Crystal record: FeNb2S6 (Cm)

FeNb2S6 was derived from FeTa2S6 (Cm; itself a constructed crystal) by replacing Ta by Nb.

How was it computed?
Structure relaxed by HSE06+D3 in the program VASP. Relaxed separately: r2SCAN+D3(BJ) (our DFT code) and the machine-learned potential PET-OMat-S+D3(BJ).

Computing times, on virtual CPUs of a shared AMD EPYC server
Method | k-points | One run
HSE06+D3 (VASP) | 2×2×2 | not given
r2SCAN+D3(BJ) (our DFT code) | 5×5×4 | 57 s on 1 CPU
MS2 (GPAW) | 5×5×4 | not given
DD-RSH-CAM (VASP) | 3×3×2 | not given
PET-OMat-S+D3(BJ) | n/a | under 1 s on 1 CPU
One run is the wall time to compute the 9-atom cell from scratch, at fixed geometry with those k-points, plus any analysis of its bands, orbitals and charges, which differs between methods. One run of DD-RSH-CAM (VASP) leaves out the run for its permittivity. Semilocal runs correct the energies, forces and stresses of HSE06+D3 (VASP) for a coarse k-mesh, and a single run's time leaves them out.

The properties listed below are for a state with no moment on Fe. The formation energy's elemental references include the S8 molecule. HSE06+D3 (VASP): In tests on layered crystals, this functional mostly had a layer's own lattice within 1%, but put the layers 2 to 3% too far apart. The HSE06+D3 k-mesh is coarse, which can put its gap about 0.1 eV off.

Where are the atoms?
data_FeNb2S6
_symmetry_space_group_name_H-M 'Cm'
_symmetry_Int_Tables_number 8
_cell_length_a 5.525
_cell_length_b 9.569
_cell_length_c 6.416
_cell_angle_alpha 90
_cell_angle_beta 106.54
_cell_angle_gamma 90
loop_
_atom_site_label
_atom_site_fract_x
_atom_site_fract_y
_atom_site_fract_z
S1 0.3948 0 0.2443
S2 0.234 0 0.7561
S3 0.4234 0.3425 0.2439
S4 0.2617 0.3426 0.755
Fe1 0.9997 0 0.9998
Nb1 0.4998 0.1667 0.9995

Nb has 6 S at 2.42 Å; Fe has 6 S at 2.30 Å.

What does the calculation predict?
Property | HSE06+D3 | r2SCAN+D3(BJ) | PET-OMat-S+D3(BJ)
Band gap (eV) | 1.86 | 1.25 | n/a
Formation energy (eV/atom) | n/a | −1.024 | −0.944
Volume per atom (Å³) | 18.07 | 18.18 | 17.37
Bulk modulus (GPa) | 45 | 52 | 55
Shear modulus (GPa) | 24 | 29 | 27

In HSE06+D3 the gap is nearly direct. BEEF-vdW in the program VASP disagrees on the volume per atom, giving 19.71 Å³.

What is known of its stability?
At 0 K, rVV10 in our DFT code finds no imaginary vibration at the zone centre.